Relaxed surfaces of HfTe2 (Fd-3m)

Miller indices refer to the conventional cell with roughly a = 11.4 Å. A slab's termination, or an adsorbate's site, needn't be the most stable one. Unless it was free, the lattice is the bulk crystal's, which may come from another functional.

A (100) slab with H added as an adsorbate (1 H, 8 Hf and 16 Te atoms), relaxed in RPBE with the first 12 atoms held:
25
Lattice="8.2963 0 0 0 8.2963 0 0 0 23.8034" pbc="T T F"
Te 4.241 4.148 6.003
Te 8.204 4.148 6.003
Te 4.275 0 6.233
Te 8.169 0 6.233
Hf 6.222 2.236 6.602
Hf 6.222 6.06 6.602
Hf 0.078 0 9.138
Hf 4.07 0 9.138
Te 2.074 2.097 9.184
Te 2.074 6.2 9.184
Te 6.222 2.04 9.382
Te 6.222 6.256 9.382
Te 0.014 4.148 11.953
Te 4.136 4.147 11.952
Hf 2.076 1.968 12.078
Hf 2.074 6.335 12.056
Te 4.173 8.295 12.149
Te 8.273 8.295 12.15
Hf 0.045 4.193 14.695
Hf 4.106 4.19 14.695
Te 2.076 2.142 15.09
Te 2.077 6.185 15.093
H 6.219 0.89 15.183
Te 6.223 5.916 15.538
Te 6.227 2.437 15.885

A (100) slab with H added as an adsorbate (1 H, 8 Hf and 16 Te atoms), relaxed in RPBE with the first 12 atoms held:
25
Lattice="8.2963 0 0 0 8.2963 0 0 0 23.8034" pbc="T T F"
Te 4.241 4.148 6.003
Te 8.204 4.148 6.003
Te 4.275 0 6.233
Te 8.169 0 6.233
Hf 6.222 2.236 6.602
Hf 6.222 6.06 6.602
Hf 0.078 0 9.138
Hf 4.07 0 9.138
Te 2.074 2.097 9.184
Te 2.074 6.2 9.184
Te 6.222 2.04 9.382
Te 6.222 6.256 9.382
Te 0.015 4.146 11.934
Te 4.133 4.146 11.934
Hf 2.074 1.961 12.081
Hf 2.074 6.329 12.072
Te 4.17 8.291 12.148
Te 8.274 8.291 12.148
Hf 0.007 4.186 14.675
Hf 4.141 4.186 14.675
Te 2.074 2.169 15.101
Te 2.074 6.16 15.081
Te 6.222 2.004 15.225
Te 6.222 5.862 15.619
H 6.222 2.36 16.869

A (100) slab (8 Hf and 16 Te atoms), relaxed in RPBE with the first 12 atoms held:
24
Lattice="8.2963 0 0 0 8.2963 0 0 0 23.8034" pbc="T T F"
Te 4.241 4.148 6.003
Te 8.204 4.148 6.003
Te 4.275 0 6.233
Te 8.169 0 6.233
Hf 6.222 2.236 6.602
Hf 6.222 6.06 6.602
Hf 0.078 0 9.138
Hf 4.07 0 9.138
Te 2.074 2.097 9.184
Te 2.074 6.2 9.184
Te 6.222 2.04 9.382
Te 6.222 6.256 9.382
Te 0.033 4.148 11.91
Te 4.115 4.148 11.91
Te 4.171 0.001 12.121
Te 8.274 0.001 12.121
Hf 2.074 1.998 12.166
Hf 2.074 6.307 12.159
Hf 4.315 4.16 14.686
Hf 8.129 4.16 14.687
Te 2.074 2.22 15.068
Te 2.074 6.089 15.071
Te 6.222 2.188 15.337
Te 6.222 6.152 15.268
